Relaxed point defects in CsCuPdS5 (P21/m)

Each is one defect in a periodic cell, named by the atoms that it adds and removes. Nearby atoms may have rearranged, and its site needn't be the most stable one. Unless it was free, the lattice is the bulk crystal's, which may come from another functional.

Cs in place of one Cu atom (Cs9Cu7Pd8S40, charge -2), loosely relaxed in r2SCAN+rVV10:
64
Lattice="-4.3568 6.8346 -8.7281 -4.3568 -6.8346 -8.7281 -12.2629 0 -0.0574" pbc="T T T"
Pd -14.904 0.008 -17.46
S -10.419 0.073 -15.863
S -16.527 0.081 -15.732
S -14.322 -1.746 -14.321
S -7.88 -1.596 -14.227
Cs -14.167 1.691 -13.681
Cs -8.039 1.711 -13.515
Cs -11.225 -1.605 -12.774
Cs -17.248 -1.709 -12.537
S -11.165 1.828 -12.083
S -17.131 1.688 -11.977
S -9.039 -0.252 -10.702
S -9.135 3.717 -10.702
S -14.755 -0.219 -10.626
S -14.918 -3.397 -10.495
S -8.933 -3.39 -10.509
S -14.915 3.49 -10.519
S -13.535 -1.869 -10.153
S -7.692 -1.716 -10.213
S -7.742 5.141 -10.2
S -11.624 1.72 -10.107
S -13.612 5.102 -10.132
S -5.448 -5.158 -10.018
S -11.649 -5.153 -9.875
S -5.291 1.562 -9.913
Cu -13.899 1.655 -9.772
Cu -7.744 -5.1 -9.735
Cu -13.932 -5.184 -9.62
Pd -16.37 -0.149 -8.884
Pd -10.649 -0.126 -8.946
Pd -10.689 3.524 -8.894
Pd -16.593 -3.475 -8.825
Pd -16.495 3.296 -8.751
Pd -10.518 -3.465 -8.735
Cs -8.141 1.707 -8.299
Cu -7.008 -1.67 -8.065
Cu -7.223 5.145 -7.976
Cu -13.14 -1.788 -7.889
Cu -13.201 5.124 -7.856
S -15.41 -1.855 -7.584
S -9.411 -1.715 -7.628
S -9.485 5.113 -7.57
S -15.474 5.154 -7.556
S -7.286 -5.116 -7.494
S -13.477 1.657 -7.524
S -13.458 -5.141 -7.365
S -5.75 -0.06 -7.24
S -6.042 -3.484 -7.132
S -12.16 0.068 -7.14
S -12.203 3.274 -7.103
S -12.127 -3.563 -6.996
S -5.865 3.66 -7.023
S -6.829 2.463 -5.676
S -9.882 -1.692 -5.644
S -3.491 -1.834 -5.528
Cs -3.728 1.667 -4.975
Cs -9.927 1.688 -4.828
Cs -6.741 -1.437 -4.23
Cs -12.87 -1.763 -3.854
S -12.919 1.673 -3.332
S -6.818 1.838 -3.13
S -10.577 -0.139 -1.748
S -4.574 0.015 -1.746
Pd -12.258 -0.022 -0.084

Cs in place of one Cu atom (Cs9Cu7Pd8S40, charge -4), loosely relaxed in r2SCAN+rVV10:
64
Lattice="-4.3568 6.8346 -8.7281 -4.3568 -6.8346 -8.7281 -12.2629 0 -0.0574" pbc="T T T"
Pd -14.899 -0.029 -17.28
S -10.384 -0.004 -15.86
S -16.545 0.103 -15.574
S -7.802 -1.635 -14.288
S -14.275 -1.765 -14.242
Cs -14.127 1.719 -13.731
Cs -8.089 1.704 -13.522
Cs -11.095 -1.947 -13.007
Cs -17.248 -1.696 -12.471
S -17.124 1.698 -12.116
S -11.177 1.701 -12.074
S -9.155 -0.31 -10.708
S -14.687 -0.166 -10.716
S -14.676 3.61 -10.711
S -9.15 3.719 -10.702
S -14.864 -3.392 -10.459
S -9.016 -3.452 -10.376
S -13.488 -1.83 -10.198
S -7.778 -1.747 -10.199
S -7.771 5.154 -10.198
S -13.476 5.262 -10.206
S -11.635 1.71 -10.094
S -5.506 -5.132 -9.974
S -5.194 1.714 -10.016
Cu -13.932 1.718 -9.765
S -11.527 -5.137 -9.684
Cu -13.776 -5.119 -9.572
Cu -7.791 -5.13 -9.609
Pd -16.315 -0.082 -8.958
Pd -16.314 3.508 -8.963
Pd -10.691 -0.101 -8.892
Pd -10.69 3.523 -8.889
Pd -16.588 -3.435 -8.84
Pd -10.544 -3.402 -8.557
Cs -8.104 1.706 -8.347
Cu -7.044 5.037 -8.056
Cu -7.072 -1.643 -8.043
Cu -13.134 -1.769 -7.918
Cu -13.11 5.201 -7.927
S -15.4 -1.808 -7.627
S -15.381 5.228 -7.626
S -9.419 -1.623 -7.506
S -13.527 1.716 -7.527
S -9.408 5.034 -7.497
S -7.23 -5.137 -7.396
S -5.716 -0.05 -7.339
S -5.705 3.444 -7.329
S -13.482 -5.123 -7.239
S -6.031 -3.431 -7.14
S -12.227 0.107 -7.115
S -12.225 3.318 -7.114
S -12.192 -3.508 -6.861
S -3.448 -1.787 -5.559
S -9.923 -1.622 -5.52
S -7.226 1.717 -5.484
Cs -3.941 1.701 -5.032
Cs -10.219 1.723 -4.773
Cs -6.748 -1.488 -4.284
Cs -12.887 -1.741 -3.743
S -6.976 1.701 -3.439
S -13.167 1.699 -3.32
S -10.507 -0.014 -1.73
S -4.659 0.022 -1.647
Pd -12.238 0.004 -0.117

Cs in place of one Cu atom (Cs9Cu7Pd8S40, charge +1, atomic moments summing to 0.8 μB), loosely relaxed in r2SCAN+rVV10:
64
Lattice="-4.3568 6.8346 -8.7281 -4.3568 -6.8346 -8.7281 -12.2629 0 -0.0574" pbc="T T T"
S -16.507 0.116 -15.787
S -10.368 0.094 -15.828
S -14.305 -1.753 -14.367
S -7.97 -1.658 -14.251
Cs -14.184 1.706 -13.685
Cs -7.999 1.711 -13.505
Cs -11.233 -1.778 -12.789
Cs -17.257 -1.694 -12.612
S -11.157 1.706 -12.093
S -17.138 1.706 -11.932
S -9.1 -0.267 -10.725
S -9.104 3.683 -10.718
S -8.867 -3.399 -10.48
S -14.939 -3.321 -10.487
S -14.931 -0.14 -10.502
S -14.927 3.555 -10.503
S -7.704 -1.676 -10.212
S -7.71 5.095 -10.209
S -13.632 -1.737 -10.096
S -11.656 1.707 -10.131
S -13.629 5.153 -10.095
S -11.608 -5.127 -9.978
S -5.383 -5.125 -9.999
S -5.334 1.708 -9.903
Cu -13.921 1.707 -9.784
Cu -13.894 -5.125 -9.696
Cu -7.69 -5.123 -9.738
Pd -10.722 -0.15 -8.958
Pd -10.727 3.569 -8.957
Pd -16.581 -6.812 -8.795
Pd -10.522 -6.8 -8.777
Pd -10.511 -3.463 -8.777
Pd -16.585 -3.438 -8.792
Pd -16.477 0.01 -8.755
Pd -16.475 3.407 -8.76
Cs -8.346 1.707 -8.319
Cu -7.198 -1.768 -7.931
Cu -7.205 5.188 -7.932
Cu -13.196 -1.739 -7.844
Cu -13.199 5.146 -7.85
S -9.494 -1.713 -7.615
S -9.497 5.131 -7.614
S -15.47 5.189 -7.553
S -13.446 -5.13 -7.452
S -7.289 -5.128 -7.5
S -15.473 -1.774 -7.546
S -13.478 1.707 -7.536
S -12.145 -3.538 -7.059
S -6.014 -3.509 -7.098
S -5.886 -0.074 -7.098
S -12.185 0.115 -7.125
S -12.184 3.299 -7.12
S -5.884 3.501 -7.111
S -6.268 1.717 -6.104
S -9.952 -1.669 -5.641
S -3.629 -1.76 -5.516
Cs -9.818 1.706 -4.835
Cs -3.338 1.705 -4.715
Cs -6.887 -1.643 -4.055
Cs -12.902 -1.731 -3.887
S -12.69 1.706 -3.256
S -6.768 1.706 -3.211
S -10.577 -0.098 -1.761
S -4.515 -0.017 -1.748

Cs in place of one Cu atom (Cs9Cu7Pd8S40, charge -1, atomic moments summing to 0.7 μB), loosely relaxed in r2SCAN+rVV10:
64
Lattice="-4.3568 6.8346 -8.7281 -4.3568 -6.8346 -8.7281 -12.2629 0 -0.0574" pbc="T T T"
S -10.414 0.089 -15.855
S -16.519 0.101 -15.754
S -14.306 -1.748 -14.356
S -7.906 -1.659 -14.213
Cs -14.179 1.696 -13.677
Cs -8.023 1.664 -13.521
Cs -11.222 -1.715 -12.806
Cs -17.249 -1.712 -12.577
S -11.157 1.747 -12.098
S -17.134 1.681 -11.944
S -9.064 -0.274 -10.715
S -9.104 3.69 -10.715
S -14.929 -3.352 -10.489
S -8.91 -3.401 -10.498
S -14.872 -0.169 -10.53
S -14.883 3.527 -10.533
S -7.697 -1.713 -10.202
S -7.737 5.14 -10.231
S -13.593 -1.785 -10.11
S -11.626 1.7 -10.125
S -13.602 5.145 -10.116
S -5.423 -5.152 -10.016
S -11.647 -5.141 -9.922
S -5.304 1.659 -9.891
Cu -7.726 -5.121 -9.75
Cu -13.891 1.684 -9.785
Cu -13.926 -5.147 -9.65
Pd -10.673 -0.142 -8.95
Pd -10.691 3.528 -8.933
Pd -10.552 -6.81 -8.76
Pd -16.595 -3.46 -8.813
Pd -10.53 -3.465 -8.757
Pd -16.471 -0.066 -8.782
Pd -16.433 3.367 -8.77
Cs -8.198 1.688 -8.315
Cu -7.096 -1.676 -7.975
Cu -7.26 5.203 -7.994
Cu -13.183 -1.76 -7.843
Cu -13.194 5.135 -7.848
S -9.449 -1.727 -7.627
S -9.5 5.126 -7.609
S -7.301 -5.12 -7.51
S -15.459 -1.819 -7.55
S -13.466 1.683 -7.534
S -15.459 5.175 -7.538
S -13.458 -5.133 -7.399
S -5.887 3.661 -7.179
S -6.046 -3.498 -7.129
S -5.814 -0.125 -7.07
S -12.165 0.09 -7.133
S -12.18 3.286 -7.121
S -12.142 -3.548 -7.022
S -6.54 2.303 -5.834
S -9.912 -1.684 -5.647
S -3.548 -1.872 -5.5
Cs -3.541 1.599 -4.885
Cs -9.84 1.704 -4.836
Cs -6.817 -1.553 -4.123
Cs -12.879 -1.763 -3.862
S -12.799 1.678 -3.304
S -6.798 1.787 -3.156
S -10.578 -0.115 -1.751
S -4.576 0.006 -1.772
Pd -12.247 -0.009 -0.072

Cs in place of one Cu atom (Cs9Cu7Pd8S40, charge -3, atomic moments summing to 0.8 μB), loosely relaxed in r2SCAN+rVV10:
64
Lattice="-4.3568 6.8346 -8.7281 -4.3568 -6.8346 -8.7281 -12.2629 0 -0.0574" pbc="T T T"
Pd -14.905 -0.001 -17.433
S -10.396 0.08 -15.869
S -16.543 0.073 -15.707
S -14.321 -1.72 -14.262
S -7.871 -1.601 -14.23
Cs -14.164 1.69 -13.682
Cs -8.046 1.711 -13.516
Cs -11.211 -1.603 -12.778
Cs -17.248 -1.717 -12.536
S -11.158 1.818 -12.119
S -17.148 1.681 -11.989
S -9.018 -0.269 -10.707
S -9.096 3.74 -10.738
S -14.761 -0.204 -10.611
S -14.906 -3.4 -10.518
S -8.927 -3.397 -10.493
S -14.898 3.476 -10.516
S -13.534 -1.859 -10.166
S -7.681 -1.735 -10.199
S -7.717 5.161 -10.198
S -11.576 1.708 -10.119
S -13.599 5.095 -10.142
S -5.452 -5.155 -10.032
S -11.644 -5.161 -9.869
S -5.305 1.561 -9.919
Cu -13.83 1.66 -9.81
Cu -7.734 -5.094 -9.719
Cu -13.927 -5.187 -9.622
Pd -10.671 -0.177 -8.966
Pd -16.383 -0.155 -8.884
Pd -10.743 3.601 -8.918
Pd -16.571 -3.484 -8.836
Pd -16.502 3.301 -8.76
Pd -10.519 -3.469 -8.719
Cs -8.194 1.733 -8.317
Cu -7.037 -1.677 -8.028
Cu -7.208 5.158 -7.972
Cu -13.139 -1.797 -7.907
Cu -13.196 5.123 -7.872
S -15.411 -1.853 -7.588
S -9.394 -1.737 -7.586
S -15.47 5.155 -7.564
S -7.273 -5.112 -7.483
S -13.507 1.647 -7.534
S -9.452 5.134 -7.514
S -13.468 -5.147 -7.358
S -5.773 -0.048 -7.249
S -6.019 -3.485 -7.141
S -12.18 0.058 -7.143
S -12.248 3.271 -7.068
S -12.141 -3.566 -6.986
S -5.87 3.652 -7.02
S -6.861 2.464 -5.679
S -9.883 -1.695 -5.599
S -3.489 -1.833 -5.529
Cs -3.754 1.671 -4.982
Cs -9.958 1.696 -4.857
Cs -6.733 -1.444 -4.221
Cs -12.872 -1.768 -3.844
S -12.943 1.671 -3.354
S -6.833 1.84 -3.136
S -10.563 -0.137 -1.773
S -4.561 0.02 -1.72
Pd -12.243 -0.013 -0.101

Cs in place of one Cu atom (Cs9Cu7Pd8S40, charge -5, atomic moments summing to 0.8 μB), loosely relaxed in r2SCAN+rVV10:
64
Lattice="-4.3568 6.8346 -8.7281 -4.3568 -6.8346 -8.7281 -12.2629 0 -0.0574" pbc="T T T"
Pd -14.895 -0.033 -17.25
S -10.362 -0.005 -15.873
S -16.556 0.1 -15.556
S -7.794 -1.635 -14.294
S -14.27 -1.739 -14.169
Cs -14.129 1.723 -13.733
Cs -8.103 1.705 -13.518
Cs -11.091 -1.938 -13.013
Cs -17.248 -1.704 -12.469
S -17.143 1.694 -12.122
S -11.185 1.699 -12.111
S -9.136 -0.334 -10.726
S -14.685 -0.159 -10.705
S -14.667 3.596 -10.699
S -9.132 3.748 -10.733
S -14.846 -3.396 -10.486
S -9.011 -3.459 -10.353
S -13.474 -1.827 -10.211
S -7.764 -1.769 -10.195
S -7.762 5.179 -10.187
S -13.459 5.254 -10.216
S -11.573 1.704 -10.098
S -5.507 -5.135 -9.998
S -5.203 1.711 -10.017
Cu -13.854 1.712 -9.799
S -11.514 -5.137 -9.664
Cu -13.764 -5.121 -9.581
Cu -7.778 -5.13 -9.592
Pd -16.322 -0.095 -8.965
Pd -16.319 3.518 -8.969
Pd -16.569 -3.449 -8.859
Pd -10.728 -0.172 -8.912
Pd -10.739 3.597 -8.909
Pd -10.538 -3.396 -8.529
Cs -8.164 1.713 -8.361
Cu -7.08 -1.642 -8.033
Cu -7.067 5.039 -8.029
Cu -13.122 -1.78 -7.939
Cu -13.092 5.206 -7.948
S -15.396 -1.814 -7.642
S -15.373 5.231 -7.635
S -13.566 1.708 -7.53
S -7.208 -5.135 -7.388
S -9.391 -1.644 -7.448
S -5.727 -0.038 -7.354
S -9.382 5.06 -7.43
S -5.717 3.439 -7.34
S -13.492 -5.126 -7.232
S -6.007 -3.427 -7.157
S -12.261 0.095 -7.102
S -12.269 3.319 -7.092
S -12.207 -3.51 -6.845
S -3.444 -1.788 -5.571
S -9.921 -1.638 -5.458
S -7.26 1.739 -5.493
Cs -3.972 1.703 -5.034
Cs -10.246 1.722 -4.809
Cs -6.744 -1.481 -4.296
Cs -12.889 -1.744 -3.733
S -13.194 1.693 -3.35
S -7.005 1.709 -3.447
S -10.488 -0.014 -1.755
S -4.657 0.03 -1.617
Pd -12.216 0.018 -0.127

Cs in place of one Pd atom (Cs9Cu8Pd7S40, charge +1, atomic moments summing to 1.5 μB), loosely relaxed in r2SCAN+rVV10:
64
Lattice="-4.3568 6.8346 -8.7281 -4.3568 -6.8346 -8.7281 -12.2629 0 -0.0574" pbc="T T T"
S -16.503 0.085 -15.811
S -10.989 0.17 -15.323
S -14.362 -1.728 -14.258
S -8.226 -1.638 -14.205
Cs -14.129 1.687 -13.623
Cs -8.074 1.771 -13.578
Cs -17.314 -1.686 -12.692
Cs -11.299 -1.724 -12.525
S -17.197 1.691 -12.019
S -11.089 1.715 -11.954
S -14.907 -3.384 -10.477
S -8.952 -3.226 -10.462
S -14.959 -0.159 -10.48
S -8.881 -0.058 -10.464
S -5.768 -4.275 -10.423
S -14.964 3.447 -10.391
S -8.815 3.528 -10.423
S -7.611 -1.659 -10.076
S -11.463 -5.105 -9.995
S -13.677 -1.741 -10.042
S -11.574 1.689 -9.991
S -5.439 1.685 -10.003
S -13.491 4.883 -10.018
S -7.543 5.125 -9.956
Cu -13.739 -5.177 -9.829
Cu -7.814 -5.07 -9.742
Cu -13.881 1.62 -9.696
Cu -7.745 1.71 -9.716
Pd -16.651 -3.297 -8.874
Pd -16.61 -0.005 -8.788
Pd -10.508 -0.013 -8.759
Pd -10.508 -3.394 -8.735
Pd -10.486 3.364 -8.745
Pd -10.473 6.829 -8.749
Pd -4.319 3.244 -8.613
Cu -13.216 -1.73 -7.821
Cu -7.12 -1.664 -7.834
Cu -13.177 5.07 -7.766
Cu -7.247 5.12 -7.649
S -13.445 -5.177 -7.547
S -7.426 -4.99 -7.521
S -15.53 -1.704 -7.524
S -9.427 -1.702 -7.516
S -13.409 1.649 -7.451
S -7.309 1.683 -7.476
S -9.512 5.081 -7.491
S -15.288 4.496 -7.202
S -12.19 -3.562 -7.072
S -6.031 -3.485 -7.13
S -6.013 0.107 -7.053
S -12.131 0.057 -7.042
S -12.084 3.225 -7.046
S -6.084 3.319 -7.018
S -9.875 -1.702 -5.545
S -3.764 -1.69 -5.508
Cs -9.721 1.727 -4.963
Cs -3.687 1.713 -4.855
Cs -12.889 -1.779 -3.969
Cs -6.81 -1.683 -3.906
S -12.812 1.612 -3.309
S -6.621 1.728 -3.227
S -9.809 -0.237 -2.242
S -4.449 -0.109 -1.697
Cs -12.371 -0.06 -0.328

Cs in place of one Pd atom (Cs9Cu8Pd7S40, charge -1), relaxed in r2SCAN+rVV10:
64
Lattice="-4.3568 6.8346 -8.7281 -4.3568 -6.8346 -8.7281 -12.2629 0 -0.0574" pbc="T T T"
S -16.524 0.069 -15.828
S -11.135 0.228 -15.27
S -14.362 -1.742 -14.269
S -8.263 -1.574 -14.235
Cs -14.152 1.667 -13.614
Cs -8.109 1.771 -13.6
Cs -17.392 -1.831 -12.707
Cs -11.259 -1.729 -12.544
S -17.241 1.621 -12.063
S -11.118 1.701 -11.967
S -14.92 -3.377 -10.47
S -8.921 -3.227 -10.477
S -14.967 -0.172 -10.473
S -8.879 -0.06 -10.474
S -5.743 -4.323 -10.403
S -14.938 3.446 -10.403
S -8.805 3.545 -10.43
S -7.585 -1.652 -10.104
S -11.47 -5.103 -10.02
S -13.663 -1.741 -10.038
S -11.575 1.686 -9.992
S -5.447 1.666 -10.026
S -13.459 4.883 -10.043
S -7.533 5.156 -9.963
Cu -13.744 -5.18 -9.859
Cu -7.805 -5.076 -9.736
Cu -13.892 1.61 -9.671
Cu -7.743 1.716 -9.741
Pd -10.494 -3.388 -8.765
Pd -4.398 -3.27 -8.804
Pd -10.493 -0.01 -8.764
Pd -10.491 3.371 -8.758
Pd -10.491 6.826 -8.76
Pd -4.362 -0.011 -8.733
Pd -16.588 3.255 -8.727
Cu -7.099 -1.634 -7.861
Cu -13.243 -1.735 -7.785
Cu -13.175 5.059 -7.793
Cu -7.231 5.161 -7.666
S -13.447 -5.175 -7.563
S -7.525 -4.903 -7.483
S -15.538 -1.688 -7.501
S -9.414 -1.703 -7.529
S -7.322 1.722 -7.487
S -9.509 5.083 -7.505
S -13.404 1.635 -7.425
S -12.179 -3.563 -7.094
S -6.047 -3.465 -7.126
S -12.109 0.043 -7.053
S -6.022 0.148 -7.055
S -6.061 3.355 -7.056
S -15.244 4.311 -7.13
S -12.066 3.207 -7.048
S -9.869 -1.72 -5.553
S -3.746 -1.645 -5.465
Cs -9.722 1.71 -4.98
Cs -3.584 1.811 -4.82
Cs -12.879 -1.797 -3.923
Cs -6.833 -1.684 -3.91
S -12.716 1.547 -3.285
S -6.617 1.724 -3.257
S -9.856 -0.248 -2.25
S -4.458 -0.088 -1.695
Cs -0.006 -0.001 0

Cs in place of one Pd atom (Cs9Cu8Pd7S40, charge -3), loosely relaxed in r2SCAN+rVV10:
64
Lattice="-4.3568 6.8346 -8.7281 -4.3568 -6.8346 -8.7281 -12.2629 0 -0.0574" pbc="T T T"
S -16.558 0.051 -15.819
S -11.096 0.207 -15.299
S -14.352 -1.744 -14.229
S -8.27 -1.547 -14.224
Cs -14.205 1.655 -13.628
Cs -8.15 1.777 -13.625
Cs -17.385 -1.804 -12.708
Cs -11.251 -1.725 -12.55
S -17.276 1.606 -12.13
S -11.154 1.713 -11.99
S -14.874 -3.39 -10.497
S -14.933 -0.147 -10.486
S -8.869 -0.063 -10.474
S -14.918 3.483 -10.459
S -8.792 3.545 -10.461
S -5.737 -4.318 -10.434
S -8.92 -3.234 -10.432
S -7.583 -1.659 -10.074
S -5.475 1.617 -10.073
S -11.456 -5.074 -10.026
S -13.636 -1.732 -10.046
S -11.595 1.681 -10.004
S -13.424 4.899 -10.042
S -7.519 5.158 -9.972
Cu -13.721 -5.162 -9.846
Cu -7.764 -5.084 -9.77
Cu -7.762 1.716 -9.73
Cu -13.918 1.665 -9.642
Cs -16.606 6.767 -8.857
Pd -16.632 -3.279 -8.841
Pd -16.598 0.01 -8.79
Pd -10.492 0.001 -8.75
Pd -16.579 3.182 -8.756
Pd -10.457 3.342 -8.764
Pd -10.5 6.825 -8.762
Pd -10.527 -3.354 -8.738
Cu -13.258 -1.727 -7.786
Cu -7.121 -1.655 -7.815
Cu -13.224 5.054 -7.751
Cu -7.254 5.152 -7.671
S -13.486 -5.185 -7.555
S -7.525 -4.926 -7.488
S -15.548 -1.657 -7.49
S -9.413 -1.686 -7.483
S -7.343 1.724 -7.48
S -9.517 5.071 -7.485
S -13.408 1.652 -7.409
S -12.225 -3.558 -7.062
S -6.058 -3.482 -7.101
S -6.025 0.145 -7.074
S -12.052 3.217 -7.064
S -15.247 4.27 -7.094
S -12.132 0.041 -7.045
S -6.111 3.362 -7.039
S -9.857 -1.716 -5.496
S -3.708 -1.634 -5.427
Cs -9.731 1.72 -4.985
Cs -3.622 1.786 -4.799
Cs -12.858 -1.811 -3.907
Cs -6.765 -1.664 -3.925
S -12.715 1.526 -3.322
S -6.63 1.752 -3.284
S -9.767 -0.221 -2.263
S -4.441 -0.075 -1.703

Cs in place of one Pd atom (Cs9Cu8Pd7S40, charge -2, atomic moments summing to 0.8 μB), loosely relaxed in r2SCAN+rVV10:
64
Lattice="-4.3568 6.8346 -8.7281 -4.3568 -6.8346 -8.7281 -12.2629 0 -0.0574" pbc="T T T"
S -16.538 0.064 -15.819
S -11.146 0.216 -15.271
S -14.359 -1.756 -14.246
S -8.266 -1.557 -14.225
Cs -14.191 1.656 -13.613
Cs -8.123 1.778 -13.614
Cs -17.376 -1.815 -12.712
Cs -11.255 -1.736 -12.548
S -17.254 1.617 -12.093
S -11.126 1.704 -11.982
S -14.895 -3.384 -10.49
S -8.927 -3.235 -10.465
S -14.961 -0.165 -10.467
S -8.868 -0.056 -10.474
S -5.745 -4.317 -10.422
S -14.926 3.459 -10.427
S -8.789 3.545 -10.441
S -7.59 -1.661 -10.094
S -11.467 -5.092 -10.033
S -13.654 -1.74 -10.041
S -5.446 1.643 -10.044
S -11.579 1.682 -10.002
S -13.454 4.896 -10.035
S -7.518 5.16 -9.967
Cu -13.735 -5.171 -9.856
Cu -7.789 -5.08 -9.754
Cu -13.89 1.63 -9.678
Cu -7.737 1.716 -9.739
Pd -10.513 -3.375 -8.759
Pd -4.391 -3.26 -8.792
Pd -10.492 -0.013 -8.768
Pd -10.47 3.355 -8.764
Pd -10.491 6.824 -8.762
Pd -4.362 -0.007 -8.729
Pd -4.334 3.248 -8.685
Cs -4.364 6.831 -8.729
Cu -7.101 -1.654 -7.851
Cu -13.245 -1.734 -7.788
Cu -13.19 5.061 -7.771
Cu -7.244 5.155 -7.669
S -13.466 -5.179 -7.557
S -7.531 -4.916 -7.487
S -15.535 -1.665 -7.484
S -9.411 -1.699 -7.517
S -7.326 1.72 -7.485
S -9.514 5.072 -7.492
S -13.398 1.642 -7.433
S -12.196 -3.564 -7.083
S -6.057 -3.479 -7.1
S -12.114 0.04 -7.055
S -6.03 0.138 -7.054
S -12.058 3.213 -7.06
S -15.243 4.303 -7.114
S -6.084 3.364 -7.04
S -9.86 -1.728 -5.536
S -3.732 -1.634 -5.437
Cs -9.726 1.716 -4.976
Cs -3.602 1.798 -4.813
Cs -12.863 -1.798 -3.911
Cs -6.795 -1.675 -3.914
S -12.715 1.535 -3.302
S -6.621 1.735 -3.279
S -9.847 -0.234 -2.245
S -4.445 -0.082 -1.705

Cs in place of one S atom (Cs9Cu8Pd8S39, charge +1), loosely relaxed in r2SCAN+rVV10:
64
Lattice="-4.3568 6.8346 -8.7281 -4.3568 -6.8346 -8.7281 -12.2629 0 -0.0574" pbc="T T T"
S -16.538 0.074 -15.897
S -10.401 0.083 -15.835
S -14.327 -1.656 -14.233
S -8.097 -1.641 -14.185
Cs -13.705 1.716 -13.84
Cs -8.35 1.708 -13.67
Cs -17.088 1.609 -12.978
Cs -17.349 -2.009 -12.582
Cs -11.185 -1.736 -12.583
S -11.057 1.69 -11.884
S -14.955 -3.335 -10.49
S -8.824 -3.308 -10.449
S -15.047 -0.087 -10.413
S -8.827 -0.082 -10.379
S -15.046 3.459 -10.4
S -8.83 3.466 -10.374
S -11.528 -5.145 -10.058
S -13.724 -1.692 -10.095
S -13.719 5.061 -10.085
S -5.4 -5.157 -10.037
S -7.558 -1.694 -9.999
S -7.557 5.078 -9.999
S -11.569 1.69 -9.929
Cu -13.841 -5.152 -9.84
Cu -7.721 -5.143 -9.827
S -5.333 1.702 -9.836
Cu -13.888 1.685 -9.699
Cu -7.606 1.692 -9.702
Pd -16.612 -3.448 -8.816
Pd -10.493 -3.442 -8.779
Pd -10.509 -0.022 -8.708
Pd -10.509 3.401 -8.702
Pd -4.389 -0.05 -8.616
Pd -4.388 3.438 -8.602
Cu -13.269 -1.71 -7.844
Cu -13.268 5.073 -7.834
Cu -7.147 -1.703 -7.741
Cu -7.145 5.087 -7.745
S -13.478 -5.151 -7.576
S -7.28 -5.146 -7.6
S -15.572 -1.764 -7.517
S -9.454 -1.743 -7.481
S -15.566 5.149 -7.502
S -9.454 5.131 -7.478
S -13.448 1.683 -7.445
S -7.323 1.691 -7.357
S -12.188 -3.54 -7.15
S -6.045 -3.536 -7.117
S -12.178 0.071 -7.038
S -6.053 0.076 -6.957
S -12.178 3.297 -7.036
S -6.057 3.311 -6.951
S -9.964 -1.764 -5.508
S -3.745 -1.789 -5.472
Cs -9.778 1.701 -4.919
Cs -3.672 1.696 -4.898
Cs -6.825 -1.714 -3.854
Cs -12.982 -1.553 -3.858
S -12.794 1.643 -3.332
S -6.682 1.694 -3.293
S -10.601 -0.138 -1.759
S -4.464 -0.144 -1.728
Pd -12.254 -0.012 -0.074
Pd -6.131 -0.01 -0.06

Cs in place of one S atom (Cs9Cu8Pd8S39, charge +3), loosely relaxed in r2SCAN+rVV10:
64
Lattice="-4.3568 6.8346 -8.7281 -4.3568 -6.8346 -8.7281 -12.2629 0 -0.0574" pbc="T T T"
Pd -14.718 -0.109 -17.343
S -10.317 0.099 -15.839
S -16.162 -0.306 -15.457
S -14.769 -1.491 -14.466
S -8.096 -1.644 -14.319
Cs -14.049 1.691 -13.54
Cs -8.226 1.687 -13.209
Cs -11.194 -1.756 -12.69
Cs -17.483 -1.781 -12.451
S -17.167 1.677 -12.054
S -11.149 1.683 -11.896
Cu -13.644 -5.151 -10.688
S -14.92 -3.331 -10.578
S -14.923 -0.157 -10.532
S -14.928 3.524 -10.527
S -8.85 -3.336 -10.387
S -8.891 -0.095 -10.376
S -8.892 3.468 -10.375
S -5.411 -5.149 -10.084
S -13.625 -1.758 -10.102
S -13.631 5.127 -10.105
S -7.612 -1.698 -9.966
S -11.644 1.686 -9.951
S -5.39 1.68 -10.022
S -7.615 5.075 -9.967
Cu -7.695 -5.146 -9.752
Cu -13.963 1.686 -9.749
Cu -7.711 1.686 -9.67
S -11.483 -5.143 -9.523
Pd -16.631 -3.407 -8.91
Pd -16.56 -0.03 -8.842
Pd -16.562 3.392 -8.837
Pd -10.538 0.052 -8.711
Pd -10.542 3.322 -8.712
Pd -10.351 -3.347 -8.617
Cu -13.181 -1.732 -7.855
Cu -13.187 5.114 -7.855
Cu -6.995 -1.716 -7.781
Cu -7.002 5.078 -7.785
S -15.517 -1.754 -7.615
S -15.522 5.128 -7.616
S -7.276 -5.151 -7.495
S -9.321 -1.539 -7.475
S -13.566 1.686 -7.499
S -9.328 4.917 -7.476
Cs -14.245 -5.142 -7.416
S -7.207 1.68 -7.443
S -5.955 -3.57 -7.107
S -12.267 0.139 -7.078
S -5.902 0.092 -7.065
S -12.274 3.24 -7.085
S -5.909 3.274 -7.063
S -11.796 -3.149 -6.73
S -10.408 -1.959 -5.736
S -3.74 -1.818 -5.593
Cs -9.895 1.702 -5.196
Cs -3.742 1.688 -4.788
Cs -6.84 -1.71 -3.961
Cs -13.129 -1.696 -3.721
S -12.82 1.68 -3.379
S -7.146 1.69 -2.858
S -10.565 -0.134 -1.855
S -4.5 -0.123 -1.656
Pd -12.273 -0.056 -0.183
